Relaxed structures from a DFT study of the Al vacancy at the threading mixed (a+c) dislocation in AlN (P63mc)

They can include metastable forms and reference structures, such as a clean host or a free molecule. Learned potentials proposed many of the starting structures, and made any amorphous part.

The defect in the dipole's cell (Al335N336, charge -3), relaxed in r2SCAN:
671
Lattice="18.421 -18.8895 1.8583 18.7425 18.8895 -2.6399 0 0 9.9566" pbc="T T T"
N 16.719 11.746 -1.465
N 22.898 11.656 -1.537
Al 27.501 7.225 -1.391
N 19.836 11.7 -1.418
Al 25.945 9.847 -1.256
N 21.558 14.377 -1.271
N 15.32 14.514 -1.329
Al 13.504 9.978 -1.152
N 18.473 14.425 -1.23
Al 24.441 7.207 -1.073
Al 26.076 4.576 -1.044
Al 15.114 7.218 -0.993
Al 22.876 9.872 -0.992
Al 24.462 12.516 -1.008
N 20.378 17.099 -0.969
N 17.292 17.163 -0.966
Al 18.26 7.222 -0.88
Al 21.369 7.205 -0.907
Al 16.652 9.937 -0.936
Al 19.784 9.902 -0.885
Al 15.134 12.684 -0.929
Al 27.871 2.026 -0.799
Al 16.837 4.521 -0.794
Al 19.961 4.522 -0.769
Al 23.04 4.52 -0.845
Al 18.29 12.61 -0.786
Al 21.4 12.571 -0.814
Al 34.469 1 -0.661
Al 31.361 1.319 -0.745
Al 24.841 1.844 -0.692
Al 18.682 1.822 -0.579
Al 21.77 1.818 -0.612
Al 16.917 15.333 -0.596
Al 20.052 15.283 -0.567
Al 26.708 -0.831 -0.447
N 31.887 4.688 -0.262
Al 18.872 18.003 -0.274
Al 9.434 0.452 -0.069
Al 33.423 3.72 -0.092
N 7.091 4.407 -0.012
Al 6.54 0.771 0.058
Al 3.478 0.86 0.064
N 30.444 -4.145 0.163
Al 13.183 -3.682 0.249
N 8.838 7.088 0.308
Al 5.425 3.532 0.391
N 29.028 4.597 0.37
Al 30.39 -6 0.522
N 10.38 4.262 0.494
N 27.461 7.232 0.49
N 10.416 9.901 0.455
N 8.722 -4.673 0.648
Al 8.618 3.435 0.607
N 25.91 9.872 0.629
Al 11.774 -6.378 0.727
Al 7.199 6.207 0.704
N 11.971 7.11 0.66
N 7.178 -7.282 0.806
Al 30.604 3.753 0.787
N 26.064 4.555 0.837
N 24.423 7.209 0.813
N 13.536 9.931 0.765
N 32.631 -1.539 0.873
Al 29.043 6.359 0.916
N 15.134 7.188 0.919
N 22.858 9.887 0.9
N 24.419 12.553 0.879
Al 10.264 -9.028 0.996
Al 10.276 -3.884 1.019
Al 32.092 -3.426 0.974
N 13.68 4.408 0.971
N 23.047 4.509 1.047
N 18.274 7.211 1.024
N 21.37 7.202 0.989
N 16.671 9.93 0.973
N 19.785 9.907 1.015
N 15.168 12.682 0.98
N 31.325 1.527 1.146
N 27.902 1.943 1.085
N 16.857 4.494 1.114
N 19.976 4.508 1.131
Al 10.371 6.132 1.051
Al 27.484 8.988 1.058
N 18.292 12.624 1.117
N 21.378 12.595 1.082
Al 8.748 -6.423 1.219
N 5.822 -4.581 1.177
N 34.466 1.054 1.248
N 24.858 1.818 1.203
Al 11.95 8.989 1.202
N 29.56 -0.587 1.265
N 12.496 1.61 1.336
N 15.603 1.762 1.319
N 18.699 1.802 1.323
N 21.785 1.803 1.288
Al 25.995 6.337 1.317
N 20.017 15.319 1.334
N 16.91 15.366 1.312
Al 27.644 3.733 1.398
Al 13.559 6.267 1.425
Al 24.414 8.98 1.381
Al 13.526 11.794 1.368
N 7.789 -1.976 1.507
N 20.528 -0.907 1.524
N 23.618 -0.906 1.492
N 26.711 -0.882 1.452
Al 12.158 3.445 1.546
Al 22.934 6.305 1.547
Al 15.076 9.035 1.468
N 4.717 -1.842 1.612
N 11.315 -1.336 1.641
N 14.35 -0.995 1.643
N 17.44 -0.917 1.572
Al 34.229 -0.801 1.593
Al 24.624 3.625 1.631
Al 16.715 6.322 1.602
Al 19.84 6.316 1.638
Al 18.217 9.024 1.59
Al 21.331 8.993 1.561
Al 16.678 11.747 1.609
Al 22.908 11.651 1.551
N 18.837 18.049 1.626
N 22.32 -14.393 1.714
N 19.21 -14.336 1.729
Al 7.38 -3.757 1.74
N 22.356 -3.62 1.719
Al 31.311 -0.538 1.698
Al 15.322 3.588 1.722
Al 21.553 3.611 1.747
Al 19.819 11.695 1.661
Al 15.218 14.489 1.701
N 19.25 -3.612 1.754
N 25.531 -3.621 1.758
N 9.408 0.48 1.795
Al 26.462 0.95 1.833
Al 29.491 1.264 1.836
Al 18.452 3.617 1.776
N 33.4 3.805 1.78
Al 18.419 14.402 1.835
Al 21.53 14.356 1.811
Al 18.816 -17.983 1.942
N 16.167 -14.254 1.889
N 20.936 -11.687 1.876
N 24.079 -11.743 1.932
N 22.552 -9.022 1.934
N 20.945 -6.316 1.874
N 24.071 -6.33 1.9
N 16.179 -3.632 1.873
N 6.549 0.808 1.949
Al 23.374 0.908 1.917
N 17.844 -11.637 1.981
N 19.437 -8.988 1.965
N 25.698 -9.039 2.049
N 17.849 -6.304 1.969
Al 4.384 -3.651 1.99
Al 14.125 0.837 2.017
N 3.498 0.89 1.964
Al 17.197 0.901 1.993
Al 20.284 0.906 1.967
Al 33.005 2.027 2.003
N 16.352 -8.973 2.145
N 27.23 -6.278 2.068
N 13.157 -3.758 2.116
Al 25.233 -1.794 2.147
Al 17.241 17.116 2.106
Al 20.335 17.069 2.105
Al 20.726 -15.304 2.215
N 14.785 -6.339 2.2
Al 19.026 -1.801 2.207
Al 22.12 -1.804 2.166
Al 28.368 -1.777 2.179
Al 11.168 0.524 2.183
Al 17.663 -15.259 2.295
N 14.779 -11.598 2.267
Al 15.95 -1.821 2.289
Al 9.476 -1.479 2.338
Al 6.329 -1.026 2.285
Al 3.22 -0.933 2.34
N 5.445 3.562 2.298
Al 22.476 -12.621 2.427
Al 20.832 -4.505 2.371
Al 23.973 -4.502 2.369
Al 12.897 -1.968 2.406
Al 19.378 -12.582 2.456
Al 20.992 -9.902 2.515
N 13.275 -8.972 2.469
Al 19.417 -7.196 2.529
Al 22.522 -7.209 2.49
N 30.451 -6.169 2.475
Al 17.751 -4.502 2.459
N 8.622 3.425 2.492
Al 17.91 -9.876 2.629
Al 24.116 -9.93 2.553
Al 25.672 -7.196 2.579
N 11.724 -6.346 2.606
Al 27.195 -4.46 2.595
N 28.801 -3.571 2.555
N 30.453 3.758 2.565
N 7.221 6.214 2.613
Al 16.326 -12.532 2.654
N 11.735 -11.601 2.693
Al 27.262 -9.94 2.749
Al 16.355 -7.199 2.705
Al 14.725 -4.55 2.666
Al 8.178 1.589 2.652
Al 5.093 1.734 2.658
Al 2.003 1.793 2.66
Al 28.847 -7.107 2.845
N 10.151 -3.67 2.789
Al 31.98 4.64 2.848
N 28.97 6.362 2.797
N 8.851 8.918 2.806
Al 14.85 -9.854 2.898
N 10.214 -9.001 2.876
N 32.176 -3.392 2.937
N 27.433 8.977 2.942
Al 13.305 -7.212 3.029
Al 7.092 4.371 3.05
N 10.424 6.119 2.973
Al 13.305 -12.493 3.067
N 8.696 -6.369 3.098
Al 11.71 -4.56 3.121
Al 30.457 -4.309 3.108
N 11.983 8.959 3.119
N 25.935 6.32 3.203
Al 11.796 -9.865 3.288
N 27.534 3.694 3.259
N 13.59 6.24 3.335
N 24.376 8.97 3.27
N 13.588 11.78 3.266
N 12.147 3.445 3.441
N 22.891 6.288 3.441
Al 8.81 7.09 3.368
N 15.107 9.015 3.375
N 22.896 11.658 3.441
Al 10.269 -7.257 3.469
N 34.198 -0.763 3.485
N 24.547 3.605 3.522
Al 29.124 4.606 3.491
N 16.717 6.299 3.507
N 19.818 6.298 3.538
N 18.225 9.015 3.493
N 21.317 8.987 3.457
Al 10.39 9.929 3.529
N 16.715 11.754 3.517
N 7.286 -3.673 3.607
N 31.287 -0.479 3.557
N 15.302 3.561 3.629
N 21.5 3.584 3.647
Al 10.434 4.308 3.583
Al 27.503 7.224 3.587
N 19.833 11.704 3.56
N 15.263 14.535 3.631
N 26.376 0.976 3.727
N 29.473 1.32 3.709
N 18.418 3.589 3.68
Al 11.957 7.145 3.724
Al 25.945 9.847 3.722
N 18.453 14.432 3.74
N 21.551 14.379 3.706
N 18.833 -17.948 3.846
Al 8.838 -4.633 3.765
N 23.303 0.881 3.818
Al 7.224 -7.268 3.902
N 4.325 -3.607 3.882
Al 32.573 -1.689 3.943
N 14.097 0.8 3.912
N 17.157 0.865 3.892
N 20.229 0.874 3.868
N 33.01 2.065 3.875
Al 26.073 4.581 3.932
Al 24.44 7.208 3.904
Al 13.509 9.974 3.851
N 25.131 -1.807 4.046
Al 13.659 4.462 4.033
Al 15.116 7.217 3.986
Al 16.65 9.939 4.044
Al 22.876 9.873 3.986
Al 24.461 12.517 3.97
N 20.368 17.101 4.008
N 17.27 17.167 4.011
N 20.743 -15.277 4.118
N 18.97 -1.834 4.106
N 22.048 -1.836 4.066
N 28.189 -1.578 4.072
N 11.151 0.551 4.059
Al 23.036 4.525 4.131
Al 18.259 7.224 4.098
Al 21.368 7.207 4.071
Al 19.783 9.904 4.093
Al 15.124 12.69 4.056
N 17.671 -15.224 4.191
N 15.902 -1.861 4.186
N 9.421 -1.382 4.24
N 6.276 -0.974 4.188
N 3.175 -0.886 4.241
Al 31.342 1.31 4.203
Al 27.857 2.029 4.166
Al 16.836 4.522 4.184
Al 19.958 4.523 4.208
Al 18.288 12.615 4.194
Al 21.399 12.573 4.164
N 22.484 -12.604 4.329
Al 5.83 -4.604 4.274
N 20.773 -4.531 4.27
N 23.884 -4.531 4.271
N 12.877 -2.023 4.285
Al 34.441 0.968 4.31
Al 24.822 1.86 4.279
N 19.377 -12.562 4.352
N 20.979 -9.898 4.415
N 19.381 -7.207 4.425
N 22.492 -7.226 4.393
N 17.697 -4.531 4.352
Al 29.551 -0.46 4.385
Al 12.498 1.681 4.405
Al 15.588 1.797 4.393
Al 18.678 1.823 4.399
Al 21.76 1.821 4.366
Al 16.9 15.339 4.398
Al 20.044 15.284 4.409
N 16.313 -12.502 4.539
N 17.886 -9.867 4.521
N 24.11 -9.94 4.461
N 25.635 -7.242 4.488
N 27 -4.512 4.492
Al 26.611 -0.768 4.531
N 8.129 1.646 4.543
Al 17.337 -17.039 4.57
N 16.308 -7.209 4.594
N 14.659 -4.585 4.55
Al 7.733 -2.049 4.604
Al 17.423 -0.891 4.649
Al 20.504 -0.889 4.602
Al 23.579 -0.884 4.567
N 1.966 1.837 4.561
N 5.055 1.779 4.559
Al 4.678 -1.875 4.689
Al 11.283 -1.214 4.734
Al 14.336 -0.95 4.719
N 31.894 4.683 4.713
Al 18.863 18.005 4.705
Al 19.241 -14.376 4.812
Al 22.337 -14.424 4.787
N 14.814 -9.849 4.783
N 28.824 -7.154 4.754
Al 19.234 -3.595 4.833
Al 22.321 -3.605 4.791
Al 25.419 -3.576 4.839
N 13.271 -12.471 4.942
N 13.247 -7.234 4.913
Al 28.627 -3.483 4.912
Al 9.432 0.451 4.91
Al 33.422 3.704 4.884
Al 16.218 -14.306 4.982
Al 24.075 -11.754 5.001
Al 20.95 -11.702 4.954
Al 19.45 -8.988 5.046
Al 22.551 -9.019 5.007
Al 20.94 -6.304 4.952
Al 24.058 -6.31 4.97
N 11.625 -4.637 4.989
N 30.441 -4.287 5.035
Al 16.177 -3.605 4.958
Al 6.537 0.77 5.036
Al 3.472 0.858 5.043
N 7.087 4.402 4.966
Al 17.879 -11.657 5.068
Al 25.679 -9.037 5.118
Al 17.857 -6.292 5.053
Al 27.187 -6.287 5.141
N 11.75 -9.875 5.17
Al 16.382 -8.973 5.234
Al 13.181 -3.682 5.227
N 10.212 -7.282 5.349
Al 14.807 -6.32 5.294
N 8.83 7.074 5.285
Al 14.839 -11.62 5.362
Al 5.422 3.529 5.369
N 29.049 4.592 5.35
N 10.384 9.858 5.438
N 10.379 4.258 5.472
N 27.466 7.23 5.468
Al 13.32 -8.988 5.563
Al 30.384 -6.112 5.612
N 8.721 -4.672 5.627
Al 8.616 3.433 5.585
N 11.971 7.102 5.639
N 25.912 9.87 5.607
Al 11.774 -6.378 5.705
Al 7.194 6.2 5.682
Al 11.798 -11.63 5.793
N 7.178 -7.281 5.784
N 32.577 -1.556 5.835
Al 30.626 3.718 5.766
N 26.062 4.563 5.813
N 24.424 7.21 5.791
N 13.557 9.902 5.758
N 13.68 4.406 5.95
Al 29.051 6.354 5.89
N 15.14 7.179 5.898
N 22.86 9.886 5.878
N 24.422 12.552 5.857
Al 10.264 -9.029 5.974
Al 10.276 -3.884 5.997
N 23.042 4.515 6.024
Al 10.369 6.129 6.029
N 18.275 7.21 6.002
N 21.37 7.203 5.967
Al 27.487 8.987 6.035
N 16.676 9.928 5.951
N 19.788 9.905 5.992
N 15.17 12.697 5.965
N 31.308 1.616 6.085
N 27.896 1.961 6.055
N 16.857 4.492 6.092
N 19.974 4.509 6.109
N 18.301 12.622 6.096
N 21.383 12.594 6.061
Al 8.748 -6.423 6.197
N 5.82 -4.58 6.156
Al 32.117 -3.439 6.244
N 34.442 1.052 6.217
N 24.836 1.844 6.178
Al 11.948 8.99 6.174
N 29.552 -0.48 6.253
N 12.495 1.609 6.314
N 15.601 1.762 6.297
N 18.695 1.802 6.301
N 21.774 1.808 6.266
Al 25.996 6.342 6.295
Al 13.494 11.811 6.342
N 20.043 15.32 6.31
N 16.989 15.373 6.3
N 26.586 -0.778 6.414
Al 27.647 3.748 6.366
Al 13.56 6.266 6.402
Al 15.084 9.025 6.447
Al 24.415 8.981 6.36
N 17.304 -16.996 6.467
N 7.787 -1.975 6.485
N 20.513 -0.905 6.503
N 23.578 -0.893 6.468
Al 12.157 3.445 6.524
Al 22.933 6.309 6.525
Al 21.333 8.993 6.539
Al 22.911 11.65 6.529
N 4.713 -1.841 6.59
N 11.313 -1.336 6.618
N 14.347 -0.996 6.622
N 17.433 -0.917 6.55
Al 34.204 -0.809 6.576
Al 24.619 3.641 6.612
Al 16.717 6.318 6.581
Al 19.84 6.317 6.616
Al 18.219 9.024 6.568
Al 16.677 11.75 6.581
Al 19.824 11.691 6.638
N 18.864 18.057 6.603
N 22.316 -14.396 6.692
N 19.205 -14.341 6.707
Al 7.379 -3.756 6.718
N 19.235 -3.613 6.733
N 22.314 -3.62 6.697
N 25.373 -3.579 6.728
Al 31.29 -0.544 6.686
Al 15.321 3.587 6.701
Al 21.55 3.614 6.726
Al 15.292 14.515 6.719
N 28.422 -3.381 6.849
N 9.407 0.48 6.774
Al 26.435 1.017 6.826
Al 29.51 1.343 6.838
Al 18.452 3.617 6.755
N 33.4 3.811 6.761
Al 18.46 14.398 6.82
Al 21.545 14.354 6.789
Al 18.805 -17.989 6.921
N 16.163 -14.262 6.865
N 20.932 -11.69 6.855
N 24.075 -11.748 6.911
N 19.434 -8.991 6.943
N 22.546 -9.026 6.912
N 17.846 -6.305 6.948
N 20.936 -6.318 6.853
N 24.054 -6.328 6.879
N 16.173 -3.632 6.852
N 6.546 0.809 6.926
N 3.494 0.89 6.942
Al 20.278 0.907 6.947
Al 23.361 0.918 6.896
N 17.842 -11.64 6.96
N 25.684 -9.049 7.031
N 27.192 -6.307 7.033
Al 4.381 -3.651 6.967
Al 28.22 -1.577 6.993
Al 14.123 0.837 6.995
Al 17.195 0.901 6.972
Al 32.995 2.037 6.987
N 16.351 -8.974 7.124
N 13.155 -3.759 7.094
Al 22.099 -1.803 7.147
Al 25.179 -1.76 7.136
Al 17.275 17.126 7.082
Al 20.351 17.069 7.083
Al 20.722 -15.306 7.194
N 14.78 -11.6 7.246
N 14.784 -6.339 7.179
Al 19.017 -1.801 7.187
Al 11.168 0.524 7.161
Al 17.657 -15.268 7.272
Al 15.946 -1.822 7.268
Al 9.475 -1.478 7.316
Al 6.327 -1.025 7.263
Al 3.217 -0.932 7.317
N 5.443 3.563 7.277
Al 19.375 -12.586 7.434
Al 22.473 -12.624 7.406
N 13.276 -8.973 7.447
N 30.41 -6.401 7.411
Al 17.743 -4.504 7.439
Al 20.81 -4.508 7.353
Al 23.907 -4.502 7.366
Al 27.02 -4.436 7.355
Al 12.895 -1.969 7.384
Al 20.988 -9.905 7.494
Al 24.107 -9.936 7.534
Al 19.412 -7.199 7.508
Al 22.513 -7.215 7.467
N 8.62 3.426 7.47
Al 16.324 -12.537 7.632
Al 17.908 -9.879 7.607
Al 25.654 -7.207 7.569
N 11.724 -6.347 7.584
Al 14.723 -4.551 7.645
Al 8.177 1.591 7.63
Al 5.092 1.735 7.637
Al 2 1.793 7.638
N 30.443 3.752 7.552
N 7.22 6.217 7.592
N 11.74 -11.601 7.671
Al 27.245 -9.961 7.731
Al 16.353 -7.201 7.684
Al 28.828 -7.14 7.835
N 10.152 -3.671 7.767
Al 31.971 4.639 7.827
N 28.968 6.362 7.774
N 8.851 8.924 7.791
Al 14.849 -9.856 7.877
N 10.216 -9.001 7.854
N 27.433 8.977 7.92
Al 13.306 -12.5 8.044
Al 13.305 -7.213 8.007
N 32.453 -3.209 8.044
Al 7.092 4.373 8.029
N 10.422 6.121 7.952
N 8.697 -6.37 8.076
Al 11.71 -4.561 8.099
N 11.979 8.962 8.093
N 27.533 3.685 8.234
N 25.935 6.317 8.183
N 24.377 8.968 8.249
Al 11.798 -9.866 8.266
N 13.589 6.242 8.313
Al 8.811 7.095 8.348
N 13.566 11.802 8.265
Al 10.27 -7.258 8.447
N 12.146 3.446 8.419
N 22.893 6.285 8.421
N 15.107 9.017 8.358
N 21.318 8.985 8.436
N 34.272 -0.698 8.466
N 31.345 -0.438 8.531
N 24.553 3.598 8.505
Al 29.115 4.61 8.467
N 16.717 6.299 8.487
N 19.82 6.296 8.517
N 18.227 9.013 8.472
Al 10.394 9.942 8.497
N 7.289 -3.674 8.584
N 15.303 3.561 8.608
N 21.504 3.582 8.626
Al 10.434 4.31 8.561
Al 8.84 -4.633 8.743
N 26.409 0.955 8.728
N 29.493 1.319 8.721
N 18.42 3.589 8.659
Al 11.956 7.148 8.698
N 18.824 -17.947 8.824
N 20.236 0.873 8.848
N 23.317 0.878 8.798
Al 7.226 -7.27 8.88
N 4.335 -3.607 8.859
N 28.289 -1.628 8.882
Al 32.675 -1.609 8.928
N 14.099 0.8 8.891
N 17.16 0.865 8.871
N 33.019 2.085 8.869
N 22.071 -1.834 9.049
N 25.181 -1.802 9.038
N 11.152 0.551 9.037
Al 13.659 4.462 9.01
N 20.742 -15.276 9.096
Al 28.931 -3.512 9.05
N 18.979 -1.834 9.086
N 17.667 -15.225 9.166
N 15.906 -1.861 9.165
N 9.423 -1.382 9.219
N 6.281 -0.973 9.166
N 3.185 -0.885 9.218
N 19.377 -12.561 9.331
N 22.485 -12.6 9.309
Al 5.836 -4.605 9.252
N 17.703 -4.53 9.332
N 20.793 -4.527 9.254
N 23.939 -4.517 9.274
N 27.178 -4.435 9.295
N 12.879 -2.023 9.263
Al 29.608 -0.501 9.34
N 20.981 -9.895 9.393
N 24.116 -9.928 9.442
N 19.386 -7.204 9.404
N 22.502 -7.219 9.371
Al 12.499 1.682 9.383
Al 15.589 1.797 9.372
Al 17.327 -17.041 9.544
N 16.313 -12.501 9.517
N 17.887 -9.866 9.499
N 25.666 -7.203 9.482
N 14.662 -4.584 9.529
N 8.131 1.647 9.522
N 1.974 1.841 9.538
N 5.059 1.781 9.537
N 16.31 -7.209 9.573
Al 7.736 -2.049 9.583
Al 17.428 -0.892 9.627
Al 20.517 -0.891 9.58
Al 23.613 -0.888 9.551
Al 4.686 -1.875 9.666
Al 11.285 -1.214 9.713
Al 14.339 -0.95 9.697
Al 19.239 -14.376 9.789
Al 22.337 -14.422 9.766
N 14.814 -9.849 9.762
N 28.837 -7.132 9.764
Al 19.244 -3.594 9.813
Al 22.353 -3.602 9.776
Al 25.545 -3.578 9.797
N 13.268 -12.473 9.921
Al 20.951 -11.7 9.933
N 13.248 -7.234 9.891
Al 20.947 -6.302 9.931
Al 16.181 -3.605 9.937
Al 16.217 -14.304 9.962
Al 17.879 -11.656 10.047
Al 24.078 -11.747 9.98
Al 19.452 -8.986 10.025
Al 22.555 -9.014 9.987
Al 17.86 -6.291 10.032
Al 24.07 -6.304 9.953
N 11.626 -4.637 9.968
N 11.75 -9.875 10.148
Al 25.691 -9.015 10.098
Al 27.241 -6.199 10.105
Al 16.382 -8.973 10.212
Al 14.838 -11.621 10.339
N 10.212 -7.282 10.327
Al 14.808 -6.32 10.273
Al 13.32 -8.988 10.541
Al 11.796 -11.63 10.771
N 17.321 -16.978 11.444
